Relaxed structures from a DFT study of an O vacancy near the interface of Si2N2O on Si(001)

They can include metastable forms and reference structures, such as a clean host or a free molecule. Learned potentials proposed many of the starting structures, and made any amorphous part.

A periodic cell (H8N50O24Si161, charge +1, net moment 1 μB), relaxed in HSE06:
243
Lattice="11.5491 0 0 0 11.5491 0 -0.0578 0.2343 28.0609" pbc="T T T"
O 7.304 7.511 0.133
N 11.4 0.218 0.176
N 3.592 3.349 0.337
Si 6.588 11.519 0.688
Si 5.198 3.751 0.833
Si 1.456 0.336 0.903
Si 9.641 3.849 0.865
Si 5.835 7.68 0.872
Si 1.399 7.756 0.933
Si 9.774 0.086 0.996
Si 10.53 7.768 1.049
Si 2.172 4.018 1.148
Si 1.94 9.805 2.048
Si 5.902 1.87 2.074
Si 9.692 5.844 2.148
Si 5.971 9.683 2.106
Si 5.619 5.73 2.165
Si 9.633 2.007 2.335
Si 9.799 9.661 2.259
Si 1.754 2.085 2.42
Si 1.976 5.97 2.379
Si 7.675 5.818 3.446
Si 3.927 9.769 3.397
Si 3.893 1.934 3.469
Si 7.682 1.994 3.602
Si -0.008 5.769 3.638
Si 7.813 9.618 3.562
Si 0.134 9.741 3.624
Si 3.878 5.921 3.697
Si 11.466 2.024 3.791
Si 3.874 0.064 4.884
Si 3.877 3.879 4.875
Si 7.703 3.944 4.901
Si 7.714 7.707 4.911
Si 0.032 7.766 4.933
Si 3.908 7.896 4.916
Si 7.726 11.579 4.91
Si 0.019 0.056 5.039
Si 11.528 3.941 5.08
Si 1.978 0.073 6.309
Si 5.791 0.061 6.262
Si 1.978 3.894 6.288
Si 5.778 3.937 6.258
Si 9.572 3.941 6.34
Si 1.968 7.787 6.281
Si 5.803 7.804 6.304
Si 9.636 7.752 6.295
Si 9.609 11.598 6.331
Si 5.784 2.01 7.614
Si 1.971 5.83 7.62
Si 5.759 5.844 7.641
Si 1.95 1.997 7.662
Si 9.598 1.998 7.664
Si 9.609 5.846 7.691
Si 1.939 9.699 7.662
Si 5.786 9.725 7.668
Si 9.599 9.679 7.681
Si -0.003 2.006 8.991
Si 3.87 2.025 9.001
Si 7.675 2.009 9.015
Si 0.033 5.804 8.98
Si 3.847 5.821 9.022
Si 7.669 5.838 9.029
Si 0.005 9.695 9.011
Si 3.857 9.716 9.03
Si 7.68 9.724 9.053
Si 0.017 7.728 10.315
Si 3.838 7.758 10.338
Si -0.009 0.098 10.353
Si 3.848 0.129 10.369
Si 7.669 0.121 10.406
Si 0.003 3.903 10.393
Si 3.828 3.907 10.421
Si 7.669 3.906 10.413
Si 7.653 7.769 10.358
Si 9.623 7.733 11.628
Si 9.623 0.109 11.717
Si 1.915 0.171 11.715
Si 5.729 7.734 11.711
Si 1.922 7.764 11.693
Si 5.734 0.135 11.771
Si 1.897 3.902 11.812
Si 5.74 3.887 11.795
Si 9.618 3.897 11.757
Si 9.622 9.66 12.937
Si 1.894 9.751 12.946
Si 9.572 5.864 13.048
Si 5.689 9.687 12.986
Si 5.739 5.825 13.113
Si 1.913 5.876 13.111
Si 9.655 1.983 13.166
Si 1.882 1.999 13.255
Si 5.716 2.013 13.254
Si 7.664 9.554 14.193
Si 3.757 9.713 14.329
Si -0.013 9.832 14.275
Si 11.48 5.997 14.385
Si 7.732 1.939 14.515
Si 3.838 5.81 14.505
Si 7.671 5.786 14.455
Si 3.776 1.988 14.701
Si 11.504 2.042 14.682
Si 7.646 11.371 15.592
Si 3.734 7.821 15.704
Si 7.579 7.763 15.712
Si 11.496 8.005 15.662
Si -0.021 4.19 15.839
Si 7.805 3.892 15.876
Si 3.766 11.448 15.911
Si 11.406 11.499 15.934
Si 3.785 4.005 16.074
Si 9.52 8.24 16.906
Si 5.824 10.695 16.88
Si 5.62 8.186 17.014
Si 1.812 7.878 17.079
Si 5.883 3.658 17.195
Si 9.339 11.123 17.178
Si 9.703 4.422 17.296
Si 1.771 4.646 17.316
Si 1.782 11.115 17.254
O 9.266 1.003 18.029
N 1.653 6.308 18.018
N 1.834 9.459 17.991
N 9.073 9.595 18.076
N 6.078 2.198 18.253
H 10.007 3.368 18.285
Si 9.721 6.58 18.432
O 5.275 7.256 18.372
O 1.456 3.519 18.49
N 1.882 0.672 18.605
N 6.285 4.686 18.594
Si 6.14 0.511 18.705
N 8.221 7.157 19.087
Si 5.425 5.953 19.331
Si 1.679 2.224 19.421
Si 8.82 1.462 19.503
Si 6.612 3.27 19.496
Si 8.268 8.844 19.48
N 10.971 7.028 19.619
N 4.825 11.267 19.591
Si 3.263 0.359 19.693
Si 1.066 6.547 19.657
Si 1.592 9.467 19.69
N 7.465 0.475 19.89
N 4.042 5.121 19.933
H 7.868 6.658 19.894
N 3.321 2.056 19.963
N 8.203 3.015 19.992
O 6.788 9.377 19.979
O 0.029 9.632 20.119
N 2.042 7.91 20.324
O 10.081 1.173 20.478
Si 4.071 3.42 20.634
N 2.485 10.639 20.6
Si 10.805 8.335 20.736
Si 5.462 10.077 20.691
O 5.664 3.144 20.824
N 1.294 5.33 20.788
O 6.156 6.478 20.762
N 0.765 2.514 20.945
N 9.18 8.738 20.977
Si 2.959 5.479 21.2
N 4.63 8.684 21.345
Si 7.486 0.318 21.6
Si 10.816 2.077 21.611
Si 8.395 3.247 21.705
O 10 3.494 21.823
Si 1.305 3.923 21.801
Si 2.986 8.146 21.778
N 3.025 3.901 21.854
Si 5.689 7.482 21.93
N 6.031 11.074 22.015
H 7.64 4.402 22.18
O 11.433 8.028 22.207
Si 2.395 10.786 22.276
N 8.695 10.956 22.371
N 8.026 1.739 22.508
N 3.102 6.59 22.463
Si 8.74 9.294 22.512
O 1.09 11.496 22.842
O 3.621 11.667 22.759
N 7.09 8.408 22.884
N 2.488 9.249 22.965
H 6.54 9.242 23.15
Si 5.133 0.31 23.238
N 10.747 1.427 23.233
H 6.062 2.505 23.335
Si 9.144 0.713 23.439
N 5.177 2.021 23.351
N 5.334 6.683 23.441
N 0.782 4.301 23.467
Si 11.028 7.943 23.773
Si 0.845 1.153 23.892
N 2.232 2.196 23.919
N 9.712 9.066 23.938
Si 3.813 6.025 23.992
O 7.768 5.949 24.065
N 10.369 6.42 24.051
Si 6.737 7.16 24.169
Si 3.903 2.628 24.28
N 3.561 4.355 24.398
Si 11.249 5.06 24.496
Si 2.077 9.32 24.625
Si 1.933 3.742 24.661
N 0.83 8.11 24.821
N 5.452 11.356 24.827
H 1.537 10.608 24.933
N 8.583 11.532 24.939
Si 9.077 5.806 24.985
N 9.836 4.279 25.142
H 5.186 10.438 25.158
Si 9.365 10.057 25.318
N 3.201 6.802 25.403
O 0.683 0.846 25.472
O 6.567 7.752 25.636
O 3.355 9.324 25.702
N 4.18 2.087 25.938
N 0.656 5.502 25.902
Si 1.503 6.944 25.889
Si 5.48 0.996 26.07
N 6.942 1.943 26.144
O 10.669 10.521 26.151
N 9.861 1.694 26.346
N 1.728 3.282 26.324
Si 8.322 0.949 26.405
O 8.782 6.606 26.363
O 8.461 9.26 26.392
Si 11.101 0.506 26.549
Si 9.817 3.364 26.584
Si 3.51 7.987 26.637
Si 7.062 3.612 26.65
Si 7.801 7.847 26.711
Si 3.013 2.451 27.135
Si 0.868 4.404 27.286
O 5.84 4.286 27.44
N 1.972 7.668 27.388
O 5.503 11.689 27.462
N 8.464 3.739 27.591
O 4.695 8.057 27.695
H 10.096 8.069 27.687
O 2.462 1.043 27.79
N 10.888 3.923 27.776
N 8.2 0.29 28.035

A periodic cell (H8N50O24Si161), relaxed in HSE06:
243
Lattice="11.5491 0 0 0 11.5491 0 -0.0578 0.2343 28.0609" pbc="T T T"
O 7.357 7.528 0.104
N 11.316 0.254 0.163
N 3.505 3.335 0.336
Si 6.538 0.012 0.665
Si 9.472 3.974 0.717
Si 1.37 0.346 0.886
Si 5.108 3.74 0.855
Si 5.888 7.674 0.854
Si 1.356 7.778 0.908
Si 9.685 0.154 0.963
Si 10.469 7.845 1.007
Si 2.088 4.032 1.124
Si 1.884 9.823 2.035
Si 5.823 1.872 2.089
Si 9.614 5.912 2.093
Si 5.952 9.696 2.075
Si 9.516 2.111 2.238
Si 5.583 5.739 2.159
Si 9.741 9.725 2.24
Si 1.672 2.104 2.399
Si 1.917 5.989 2.358
Si 7.631 5.84 3.443
Si 3.891 9.785 3.364
Si 3.812 1.949 3.464
Si 7.622 2.024 3.587
Si 11.471 5.793 3.595
Si 7.771 9.65 3.556
Si 0.078 9.775 3.607
Si 11.356 2.072 3.727
Si 3.827 5.947 3.674
Si 3.829 0.074 4.868
Si 7.69 0.06 4.901
Si 3.831 3.902 4.858
Si 7.667 3.965 4.896
Si 7.671 7.733 4.902
Si 11.525 7.788 4.905
Si 3.863 7.918 4.898
Si 11.506 0.104 5
Si 11.473 3.967 5.047
Si 5.751 0.081 6.248
Si 5.737 3.954 6.246
Si 1.924 0.096 6.281
Si 9.573 0.067 6.324
Si 1.928 3.912 6.263
Si 9.538 3.954 6.335
Si 1.92 7.805 6.257
Si 5.76 7.821 6.292
Si 9.595 7.767 6.286
Si 1.92 2.013 7.646
Si 5.756 2.025 7.606
Si 1.935 5.845 7.602
Si 5.73 5.858 7.632
Si 1.897 9.718 7.641
Si 9.576 2.01 7.662
Si 9.581 5.859 7.685
Si 5.757 9.741 7.657
Si 9.572 9.693 7.673
Si 3.843 2.033 8.991
Si 7.653 2.016 9.012
Si 11.527 2.01 8.991
Si 0.008 5.812 8.975
Si 3.817 5.829 9.008
Si 7.645 5.844 9.024
Si 3.824 9.727 9.013
Si 7.654 9.731 9.047
Si 11.527 9.702 9.009
Si 0.003 7.732 10.314
Si 3.821 7.765 10.326
Si -0.02 0.1 10.358
Si 3.833 0.134 10.364
Si 7.657 0.125 10.405
Si -0.008 3.908 10.393
Si 3.813 3.914 10.413
Si 7.659 3.91 10.411
Si 7.641 7.774 10.354
Si 9.613 7.731 11.631
Si 9.613 0.106 11.725
Si 1.909 0.164 11.722
Si 5.716 7.731 11.703
Si 1.914 7.762 11.69
Si 5.724 0.13 11.772
Si 1.891 3.901 11.813
Si 5.73 3.884 11.79
Si 9.611 3.895 11.761
Si 9.625 9.654 12.947
Si 1.906 9.74 12.954
Si 5.693 9.676 12.988
Si 5.744 5.82 13.11
Si 1.92 5.874 13.113
Si 9.575 5.861 13.057
Si 9.656 1.98 13.177
Si 1.886 1.995 13.26
Si 5.718 2.01 13.254
Si 7.667 9.535 14.203
Si 3.772 9.687 14.343
Si 0 9.818 14.281
Si 11.493 5.989 14.391
Si 7.732 1.935 14.527
Si 3.85 5.797 14.506
Si 7.674 5.775 14.465
Si 3.786 1.976 14.707
Si 11.515 2.032 14.694
Si 7.656 11.357 15.592
Si 7.598 7.743 15.735
Si 3.776 7.793 15.729
Si -0.023 7.992 15.674
Si 7.815 3.887 15.9
Si 0 4.184 15.851
Si 3.793 11.428 15.913
Si 11.44 11.479 15.947
Si 3.805 3.995 16.078
Si 9.552 8.211 16.919
Si 5.845 10.669 16.894
Si 1.853 7.852 17.092
Si 5.653 8.154 17.073
Si 5.891 3.651 17.227
Si 9.362 11.101 17.164
Si 9.731 4.42 17.315
Si 1.801 4.63 17.331
Si 1.829 11.083 17.271
O 9.285 0.984 18.001
N 1.691 6.289 18.035
N 1.912 9.427 17.994
N 9.101 9.578 18.055
N 6.077 2.17 18.256
H 10.055 3.34 18.268
O 5.339 7.241 18.444
O 1.511 3.478 18.484
Si 9.779 6.576 18.477
N 1.942 0.634 18.62
N 6.303 4.667 18.626
Si 6.152 0.471 18.724
N 8.272 7.146 19.111
Si 1.738 2.186 19.426
Si 5.508 5.949 19.439
Si 8.845 1.434 19.481
Si 6.639 3.234 19.498
Si 8.313 8.842 19.489
N 4.864 11.178 19.606
Si 3.326 0.317 19.718
Si 1.131 6.542 19.693
N 11.035 7.033 19.655
Si 1.678 9.43 19.701
N 7.492 0.459 19.871
N 8.243 2.993 19.946
H 7.916 6.669 19.933
N 3.377 2.024 19.978
N 4.112 5.105 20.002
O 6.832 9.367 19.966
O 0.105 9.634 20.052
O 10.12 1.151 20.438
N 2.133 7.887 20.352
N 2.55 10.6 20.624
Si 4.122 3.391 20.665
Si 10.857 8.388 20.734
O 5.714 3.092 20.84
N 1.359 5.3 20.794
Si 5.518 9.978 20.769
N 0.806 2.479 20.932
O 6.264 6.423 20.86
N 9.244 8.8 20.946
Si 3.015 5.452 21.256
N 4.769 8.548 21.485
Si 7.48 0.32 21.586
Si 10.841 2.055 21.578
Si 8.43 3.246 21.657
O 10.038 3.479 21.768
Si 1.347 3.884 21.79
Si 3.108 8.109 21.82
N 3.065 3.855 21.886
N 6.015 11.119 21.994
H 7.688 4.421 22.088
Si 5.933 7.364 22.178
O -0.039 8.17 22.206
Si 2.417 10.752 22.297
N 8.684 10.96 22.349
N 8.027 1.758 22.468
N 3.112 6.561 22.524
Si 8.682 9.273 22.493
N 7.234 8.346 22.805
O 1.068 11.419 22.825
O 3.601 11.681 22.796
N 2.572 9.225 22.987
Si 5.133 0.311 23.231
N 10.735 1.408 23.195
H 5.986 2.551 23.31
Si 9.121 0.712 23.395
N 5.126 2.028 23.362
N 0.795 4.27 23.425
N 5.419 6.26 23.557
Si 11.074 8.071 23.764
H 6.995 8.472 23.786
Si 0.784 1.07 23.876
N 10.482 6.499 23.946
N 9.729 9.147 23.93
N 2.148 2.132 23.951
O 7.885 5.806 23.981
Si 3.785 5.95 24.015
Si 3.817 2.593 24.267
Si 11.31 5.112 24.41
N 3.464 4.302 24.457
Si 2.175 9.34 24.641
Si 1.851 3.685 24.688
Si 6.49 5.736 24.802
N 5.461 11.4 24.827
Si 9.197 5.913 24.865
N 0.861 8.197 24.854
H 1.736 10.673 24.921
N 8.518 11.609 24.909
N 9.905 4.348 25.043
H 5.351 10.453 25.156
Si 9.173 10.062 25.286
O 0.526 0.682 25.432
N 3.208 6.793 25.413
O 3.426 9.307 25.74
N 0.698 5.51 25.849
O 6.441 7.044 25.819
N 4.091 2.083 25.934
Si 1.515 6.976 25.876
Si 5.436 1.062 26.034
N 6.867 2.087 26.058
O 8.022 9.197 26.065
O 8.936 6.73 26.243
Si 8.237 1.062 26.345
N 9.791 1.77 26.337
N 1.595 3.215 26.344
O 10.359 10.503 26.314
Si 10.949 0.485 26.542
Si 9.765 3.456 26.471
Si 6.873 3.797 26.479
Si 7.69 7.712 26.604
Si 3.538 7.959 26.651
Si 2.926 2.429 27.133
N 8.355 3.953 27.343
Si 0.789 4.419 27.257
O 5.47 0.229 27.44
N 1.98 7.668 27.395
O 5.737 4.306 27.483
N 10.778 4.019 27.722
O 4.708 8.053 27.724
H 10.007 8.201 27.656
O 2.403 1.013 27.79
N 8.121 0.368 27.985

A periodic cell (H16N100O49Si322, charge +2), relaxed in HSE06:
487
Lattice="11.5491 11.5491 0 -11.5491 11.5491 0 -0.0578 0.2343 28.0609" pbc="T T T"
O -4.221 7.493 0.079
N -0.186 0.268 0.155
O 7.3 7.552 0.156
N -0.178 11.704 0.187
N -8.012 14.964 0.297
N 3.534 14.854 0.379
Si -2.017 3.899 0.716
Si -4.976 11.421 0.675
Si 6.57 11.524 0.676
Si -5.688 7.642 0.83
Si -6.461 15.467 0.771
Si 5.833 7.698 0.89
Si 1.366 7.773 0.906
Si -10.134 11.901 0.888
Si 1.423 11.85 0.914
Si 5.128 15.24 0.939
Si 1.384 19.293 0.937
Si -1.065 7.79 1.014
Si -1.794 11.582 1.014
Si 9.744 11.66 0.977
Si -1.859 15.378 0.985
Si 2.091 4.051 1.118
Si -1.029 19.317 1.056
Si 2.121 15.549 1.172
Si -5.582 13.447 1.935
Si -9.631 9.81 2.029
Si -1.907 5.852 2.089
Si -5.582 9.625 2.12
Si 5.954 9.698 2.116
Si 1.919 9.792 2.064
Si 5.857 13.37 2.131
Si 5.612 5.771 2.208
Si 5.596 17.271 2.177
Si -1.853 17.405 2.189
Si -1.766 21.225 2.242
Si -1.977 2.062 2.255
Si -1.766 9.638 2.296
Si 1.721 2.109 2.39
Si 1.933 5.993 2.362
Si -1.886 13.503 2.376
Si 1.723 13.607 2.433
Si 1.956 17.515 2.393
Si -3.893 5.816 3.44
Si -7.639 9.761 3.377
Si 3.909 9.774 3.406
Si -7.661 13.534 3.391
Si 3.851 13.461 3.502
Si -3.87 17.364 3.472
Si -0.057 5.774 3.603
Si -3.751 9.604 3.583
Si 7.806 9.624 3.559
Si 0.123 9.731 3.645
Si -3.868 13.546 3.571
Si 7.672 13.544 3.602
Si 0.117 21.299 3.612
Si -0.138 2.056 3.738
Si 3.833 5.938 3.693
Si -0.01 17.327 3.672
Si 3.86 17.479 3.705
Si -0.077 13.543 3.838
Si -7.657 11.64 4.822
Si -3.857 3.945 4.899
Si -3.85 7.693 4.922
Si 0.008 7.752 4.933
Si -7.662 7.903 4.922
Si 3.891 7.904 4.923
Si -3.845 11.582 4.899
Si 3.851 11.601 4.913
Si 7.727 11.583 4.911
Si -7.678 15.44 4.854
Si 3.863 15.43 4.879
Si -3.855 15.481 4.902
Si -3.847 19.269 4.918
Si 0.023 19.332 4.943
Si -0.003 0.084 4.999
Si -0.046 3.951 5.054
Si 0.015 11.581 5.074
Si -0.029 15.483 5.094
Si -5.773 11.618 6.25
Si -1.987 3.942 6.336
Si 1.958 3.892 6.261
Si -1.929 7.747 6.303
Si -5.763 7.802 6.305
Si 1.949 7.78 6.281
Si 5.79 7.806 6.307
Si -1.959 11.598 6.332
Si 1.968 11.606 6.342
Si 5.787 11.611 6.263
Si 9.61 11.602 6.327
Si -9.575 11.652 6.254
Si 1.97 15.443 6.299
Si -5.782 15.486 6.251
Si -1.985 15.481 6.346
Si 5.768 15.486 6.257
Si -1.923 19.306 6.299
Si 1.956 19.346 6.289
Si 1.964 5.821 7.611
Si 5.754 5.843 7.638
Si -9.613 9.728 7.637
Si -9.605 13.55 7.644
Si -5.775 13.56 7.61
Si 5.78 13.559 7.616
Si 1.961 17.383 7.624
Si 5.749 17.391 7.643
Si -1.953 2 7.662
Si -1.947 5.841 7.695
Si -5.775 9.728 7.66
Si -1.966 9.677 7.683
Si 1.928 9.683 7.679
Si 5.781 9.726 7.671
Si 9.598 9.685 7.681
Si -1.957 13.542 7.671
Si 1.945 13.545 7.674
Si -1.949 17.394 7.689
Si -0.003 2.004 8.986
Si -3.887 5.835 9.03
Si 0.027 5.798 8.978
Si 3.841 5.816 9.016
Si -7.703 9.725 9.02
Si -0.01 9.691 9.017
Si 3.853 9.71 9.035
Si -7.69 13.574 8.993
Si -3.883 13.555 9.015
Si -0.008 13.552 8.999
Si 3.868 13.573 9.006
Si 7.674 13.558 9.015
Si -3.885 17.385 9.028
Si 0.024 17.352 8.98
Si 3.84 17.371 9.024
Si 0.007 21.255 9.002
Si -3.883 9.723 9.053
Si 7.679 9.726 9.053
Si 0.011 7.722 10.316
Si 3.839 7.751 10.338
Si 0.02 19.282 10.307
Si 3.833 19.312 10.332
Si -0.009 0.099 10.355
Si 0.003 3.898 10.394
Si -3.901 7.767 10.358
Si 7.656 7.769 10.355
Si -0.012 11.643 10.359
Si -7.705 11.679 10.367
Si -3.887 11.667 10.407
Si 3.848 11.675 10.372
Si 7.67 11.671 10.407
Si -7.726 15.453 10.417
Si -3.883 15.452 10.411
Si 0 15.452 10.397
Si 3.826 15.456 10.423
Si 7.668 15.454 10.415
Si -1.931 7.728 11.63
Si -1.922 19.283 11.624
Si -5.826 7.733 11.709
Si 5.732 7.729 11.707
Si 1.921 7.76 11.688
Si -9.634 11.714 11.718
Si -1.931 11.653 11.719
Si 1.915 11.717 11.716
Si 9.623 11.659 11.721
Si 1.922 19.312 11.69
Si -1.931 3.893 11.759
Si 1.897 3.897 11.812
Si -5.82 11.678 11.772
Si 5.737 11.682 11.773
Si -5.812 15.43 11.79
Si -1.934 15.443 11.757
Si 5.739 15.436 11.795
Si 1.897 15.451 11.813
Si -1.929 9.654 12.94
Si 1.899 9.746 12.943
Si -1.919 21.207 12.938
Si -9.648 9.745 12.951
Si -5.86 9.681 12.989
Si 5.696 9.682 12.983
Si -1.973 17.413 13.047
Si -1.976 5.86 13.053
Si 1.915 5.871 13.108
Si -5.803 17.369 13.107
Si 1.918 17.425 13.111
Si 5.738 17.373 13.115
Si -1.894 1.983 13.175
Si -1.894 13.529 13.165
Si -9.666 13.542 13.258
Si 1.886 13.547 13.257
Si -5.836 13.558 13.252
Si 5.722 13.564 13.254
Si -3.887 9.544 14.2
Si 7.671 9.55 14.191
Si -7.787 9.697 14.339
Si 3.765 9.708 14.323
Si -0.007 9.829 14.269
Si -0.005 21.377 14.278
Si -0.063 5.992 14.386
Si -0.062 17.544 14.383
Si -3.879 5.783 14.458
Si 3.845 5.802 14.494
Si -3.82 13.481 14.508
Si 7.73 13.494 14.526
Si -3.875 17.328 14.454
Si 3.84 17.357 14.51
Si -0.04 2.039 14.689
Si -7.772 13.524 14.703
Si 3.786 13.541 14.7
Si -0.041 13.589 14.678
Si -3.906 11.367 15.588
Si 7.657 11.367 15.588
Si -3.969 7.751 15.723
Si 3.752 7.812 15.693
Si 7.596 7.758 15.711
Si -0.043 8.003 15.656
Si 3.751 19.358 15.726
Si -0.035 19.549 15.666
Si -0.013 4.188 15.847
Si -0.012 15.738 15.837
Si -3.746 3.9 15.895
Si -7.776 11.431 15.918
Si 3.784 11.449 15.898
Si -0.129 11.497 15.928
Si -3.744 15.43 15.874
Si -0.127 23.041 15.943
Si 3.791 3.998 16.066
Si 3.795 15.554 16.082
Si -2.019 8.232 16.897
Si -5.721 10.677 16.887
Si 5.835 10.696 16.876
Si -2.012 19.782 16.906
Si 5.636 8.183 17.009
Si 1.832 7.873 17.063
Si -5.918 8.167 17.056
Si 1.825 19.413 17.095
Si -2.201 11.122 17.158
Si 1.808 11.12 17.24
Si 9.352 11.121 17.174
Si -5.668 15.183 17.191
Si 5.885 15.232 17.227
Si -1.837 4.43 17.307
Si 1.786 4.639 17.317
Si -9.753 11.09 17.273
Si -1.841 15.967 17.291
Si 1.78 16.188 17.318
N 1.665 6.306 18.01
N 1.887 9.459 17.96
N -2.474 9.595 18.041
O 9.266 12.549 18.024
O -2.274 12.552 18.007
N 1.666 17.843 18.029
N 1.844 20.986 18.014
N 9.088 9.591 18.071
H -1.53 3.366 18.285
N -5.486 13.725 18.251
N 6.084 13.754 18.258
H -1.522 14.912 18.273
Si -1.813 6.592 18.445
O 5.298 7.248 18.365
O -6.259 7.255 18.424
Si -1.808 18.123 18.434
O 1.489 3.495 18.481
O 1.456 15.062 18.489
N -9.649 12.193 18.62
N 1.908 12.225 18.592
N -5.254 16.218 18.58
N 6.275 16.242 18.638
Si -5.417 12.026 18.719
Si 6.151 12.068 18.7
N -3.319 7.163 19.079
N -3.309 18.704 19.087
Si 5.446 5.941 19.32
Si 1.707 2.199 19.416
Si 1.69 13.77 19.423
Si 5.463 17.526 19.428
Si 8.288 8.842 19.479
Si -3.277 8.855 19.463
Si -2.724 13.003 19.482
Si 8.826 13.007 19.5
Si -4.93 14.8 19.483
Si 6.611 14.816 19.518
Si 1.077 6.562 19.65
N -0.56 7.056 19.623
N -6.716 11.202 19.605
N 4.839 11.267 19.581
N -0.558 18.561 19.625
Si 1.626 9.473 19.655
Si -8.26 11.874 19.709
Si 3.281 11.917 19.69
Si 1.092 18.08 19.677
Si 1.622 20.985 19.721
N 4.061 5.112 19.916
H -3.676 6.682 19.897
O -4.762 9.381 19.935
N -4.076 12.024 19.871
N 7.472 12.021 19.889
H -3.664 18.205 19.893
O 6.811 9.38 19.981
O 0.055 9.669 20.013
N -8.204 13.58 19.968
N 3.33 13.614 19.971
N -3.333 14.563 19.964
N 8.21 14.557 19.99
N 4.072 16.681 20.016
O 0.058 21.153 20.155
N 2.066 7.92 20.308
N 2.077 19.432 20.352
O -1.461 12.718 20.456
O 10.091 12.712 20.47
N -9.04 10.615 20.627
N 2.506 10.637 20.586
Si -7.46 14.957 20.62
Si -0.727 8.412 20.697
Si 5.476 10.078 20.681
Si 4.078 14.969 20.676
N 1.313 5.328 20.762
O -5.321 6.481 20.831
O 6.176 6.459 20.758
Si -6.064 10.005 20.752
O -5.867 14.688 20.823
O 5.669 14.662 20.846
N 1.3 16.858 20.806
Si -0.73 19.857 20.751
N 0.781 2.503 20.933
N -2.343 8.802 20.926
N 0.77 14.044 20.945
N -2.354 20.28 20.978
Si 2.977 5.475 21.18
N 4.66 8.67 21.318
Si 2.958 17.019 21.259
N -6.86 8.599 21.466
Si -0.721 2.07 21.598
Si -4.074 11.878 21.582
Si 7.485 11.869 21.6
Si -0.735 13.614 21.596
Si -3.145 14.804 21.675
Si 8.408 14.796 21.701
O -1.533 3.486 21.807
Si 1.326 3.918 21.765
N 3.043 3.895 21.837
Si 3.014 8.149 21.759
O -1.54 15.039 21.803
Si 1.291 15.45 21.816
Si 3.036 19.667 21.819
Si 5.713 7.474 21.919
N 3.012 15.427 21.896
N -5.537 11.127 21.987
N 6.024 11.081 22.014
Si -5.675 7.448 22.113
H -3.882 15.977 22.14
H -3.897 4.4 22.165
O -0.044 8.199 22.162
O -0.138 19.519 22.229
Si -9.144 10.761 22.302
Si 2.401 10.788 22.26
N -2.864 10.973 22.345
N 3.107 6.587 22.446
N 8.693 10.951 22.37
Si -2.89 9.287 22.467
Si 8.752 9.291 22.511
N -3.536 13.311 22.486
N 8.032 13.287 22.504
N 3.038 18.123 22.531
N -4.401 8.463 22.742
O 3.602 11.722 22.713
O 1.062 11.435 22.829
O -10.453 11.489 22.845
O -7.932 11.634 22.833
N 7.109 8.385 22.888
N 2.579 9.261 22.962
N 2.462 20.773 22.983
N -0.795 1.422 23.224
H 6.557 9.219 23.154
Si -6.402 11.841 23.243
Si 5.112 11.877 23.223
N -0.822 12.964 23.218
H -5.479 14.046 23.276
N 0.829 4.299 23.428
N 5.332 6.69 23.435
Si -2.431 12.261 23.403
Si 9.146 12.264 23.429
N -6.351 13.552 23.39
N 5.138 13.585 23.38
H 6.009 14.092 23.427
N -6.189 6.378 23.476
N 0.711 15.796 23.485
H -4.759 8.777 23.642
Si -0.465 8.079 23.721
Si -0.54 19.46 23.794
Si 0.854 1.151 23.883
O -3.614 6.05 23.86
N -1.025 6.505 23.928
N -1.832 9.123 23.895
Si 0.788 12.631 23.89
N -9.295 13.733 23.92
N -1.838 20.612 23.949
Si 3.812 6.026 23.978
N 2.161 13.683 23.969
Si 3.753 17.514 24
N -1.228 17.944 24.087
Si 6.722 7.157 24.189
O -3.854 17.437 24.177
Si -7.627 14.173 24.285
Si 3.835 14.154 24.304
N 3.582 4.351 24.396
Si -0.23 5.117 24.42
N 3.451 15.86 24.451
Si -0.361 16.562 24.519
Si 1.952 3.734 24.624
Si -5.031 5.963 24.612
Si 2.185 9.367 24.62
Si 2.045 20.839 24.636
Si 1.846 15.234 24.702
Si -2.347 5.947 24.813
N 0.867 8.234 24.819
N -6.082 11.349 24.842
N 5.415 11.355 24.811
N 0.804 19.619 24.845
H -10.077 10.568 24.944
H 1.789 10.711 24.911
N 8.562 11.541 24.932
N -3.022 11.566 24.913
N -1.669 4.365 25.008
Si -2.505 17.359 25.042
H -6.223 10.396 25.147
H 5.165 10.429 25.135
N -1.794 15.816 25.218
O 6.552 16.021 25.243
Si -2.345 10.019 25.265
Si 9.356 10.072 25.317
N 3.196 6.813 25.386
O 0.548 12.232 25.446
N 3.182 18.316 25.424
O -10.874 12.428 25.47
O 6.559 7.788 25.644
O -8.234 9.302 25.721
O 3.445 9.314 25.72
O -5.123 7.115 25.763
N 0.659 5.565 25.867
Si 1.494 7.012 25.857
N 0.638 16.998 25.906
Si 1.489 18.449 25.9
N -7.39 13.623 25.96
N 4.134 13.617 25.964
O -3.485 9.189 26.084
Si -6.133 12.488 26.105
Si 5.442 12.535 26.059
N 6.895 13.503 26.122
O -0.898 22.116 26.146
O -2.643 6.691 26.229
N 1.697 3.317 26.294
O -1.145 10.456 26.281
N 9.822 13.303 26.295
N -4.66 13.462 26.309
Si -1.769 3.448 26.435
O 8.475 9.268 26.406
Si -3.254 12.44 26.412
Si 8.291 12.537 26.378
N -1.744 13.226 26.412
N 1.644 14.749 26.369
O -2.801 18.152 26.419
Si 11.065 12.112 26.523
Si -3.861 7.706 26.589
Si 3.526 7.968 26.639
Si -0.548 11.97 26.569
Si 6.901 15.167 26.601
Si 3.493 19.509 26.641
Si -1.814 14.892 26.655
Si -3.761 19.419 26.728
Si -8.586 14.022 27.109
Si 0.816 4.448 27.231
Si 2.966 13.958 27.164
Si 0.827 15.918 27.304
N -3.152 3.877 27.366
N 1.972 7.695 27.375
O -5.712 15.896 27.377
N 1.955 19.176 27.404
O -6.1 11.6 27.48
O 5.49 11.678 27.453
Si -4.643 14.701 27.47
O 5.814 15.752 27.599
N -0.73 3.979 27.68
O 4.691 7.99 27.721
O -6.868 8.072 27.701
H -1.544 8.182 27.671
H -1.457 19.59 27.692
O 2.44 12.536 27.808
O -9.117 12.629 27.793
N -3.114 15.236 27.773
N -0.717 15.49 27.802
N -3.37 11.752 28.039
N 8.178 11.869 28.013
